Relaxed surfaces of PbBiSc2Ni2 (P-4m2)

Miller indices refer to the conventional cell with roughly a = 4.4 Å, c = 6.2 Å. A slab's termination, or an adsorbate's site, needn't be the most stable one. Unless it was free, the lattice is the bulk crystal's, which may come from another functional.

A (001) slab (2 Bi, 4 Ni, 2 Pb and 4 Sc atoms), relaxed in RPBE with the first 8 atoms held:
12
Lattice="4.4726 0 0 0 4.4726 0 0 0 26.0181" pbc="T T F"
Bi 2.236 2.236 6.105
Sc 0 0 6.338
Ni 2.236 0 7.758
Pb 0 0 9.373
Sc 2.236 2.236 9.373
Ni 0 2.236 10.973
Sc 0 0 12.545
Bi 2.236 2.236 12.545
Ni 2.236 0 14.134
Sc 2.236 2.236 15.67
Pb 0 0 15.777
Ni 0 2.236 17.123

A (001) slab (2 Bi, 4 Ni, 2 Pb and 4 Sc atoms), relaxed in RPBE with the first 7 atoms held:
12
Lattice="4.4726 0 0 0 4.4726 0 0 0 26.0181" pbc="T T F"
Ni 0 2.236 6.403
Pb 0 0 7.746
Sc 2.236 2.236 7.859
Ni 2.236 0 9.401
Sc 0 0 10.973
Bi 2.236 2.236 10.973
Ni 0 2.236 12.545
Pb 0 0 14.103
Sc 2.236 2.236 14.195
Ni 2.236 0 15.751
Sc 0 0 17.152
Bi 2.236 2.236 17.426

A (001) slab with C added as an adsorbate (4 Bi, 1 C, 8 Ni, 4 Pb and 8 Sc atoms), relaxed in RPBE with the first 16 atoms held:
25
Lattice="4.4726 4.4726 0 -4.4726 4.4726 0 0 0 26.0181" pbc="T T F"
Bi -2.236 2.236 6.105
Bi 2.236 2.236 6.105
Sc 0 0 6.338
Sc 0 4.473 6.338
Ni -2.236 4.473 7.758
Ni 2.236 4.473 7.758
Pb 0 0 9.373
Sc -2.236 2.236 9.373
Sc 2.236 2.236 9.373
Pb 0 4.473 9.373
Ni 0 2.236 10.973
Ni 0 6.709 10.973
Sc 0 0 12.545
Bi -2.236 2.236 12.545
Bi 2.236 2.236 12.545
Sc 0 4.473 12.545
Ni -2.236 4.411 14.148
Ni 2.236 4.534 14.148
Sc 2.236 2.236 15.531
Sc -2.236 2.236 15.635
Pb -4.472 4.472 15.91
Pb 0 4.472 15.91
Ni 0.558 2.236 17.381
Ni -0.558 6.708 17.381
C -2.236 6.706 17.86

A (001) slab (4 Bi, 8 Ni, 4 Pb and 8 Sc atoms), relaxed in RPBE with the first 16 atoms held:
24
Lattice="4.4726 4.4726 0 -4.4726 4.4726 0 0 0 26.0181" pbc="T T F"
Bi -2.236 2.236 6.105
Bi 2.236 2.236 6.105
Sc 0 0 6.338
Sc 0 4.473 6.338
Ni -2.236 4.473 7.758
Ni 2.236 4.473 7.758
Pb 0 0 9.373
Sc -2.236 2.236 9.373
Sc 2.236 2.236 9.373
Pb 0 4.473 9.373
Ni 0 2.236 10.973
Ni 0 6.709 10.973
Sc 0 0 12.545
Bi -2.236 2.236 12.545
Bi 2.236 2.236 12.545
Sc 0 4.473 12.545
Ni -2.236 4.472 14.136
Ni 2.236 4.473 14.136
Sc -2.236 2.237 15.666
Sc 2.236 2.236 15.664
Pb 0 0 15.785
Pb 0 4.473 15.785
Ni 0.004 2.237 17.128
Ni -0.004 6.709 17.128
